Relaxed crystal structures

Si6XeO12 (R-3), relaxed in r2SCAN:
{"group": "R-3", "cell": {"a": 12.523, "c": 7.195}, "sites": [["Si", "18f", 0.0176, 0.2518, 0.5343], ["Xe", "3a", 0, 0, 0], ["O", "18f", 0.1321, 0.2286, 0.5595], ["O", "18f", 0.0568, 0.3702, 0.4035]]}

Ba6WO6(O2)3 (R-3), relaxed in r2SCAN:
{"group": "R-3", "cell": {"a": 10.906, "c": 10.043}, "sites": [["Ba", "18f", 0.1041, 0.2774, 0.6504], ["W", "3a", 0, 0, 0], ["O", "18f", 0.0394, 0.165, 0.8937], ["O", "18f", 0.0987, 0.2781, 0.3615]]}
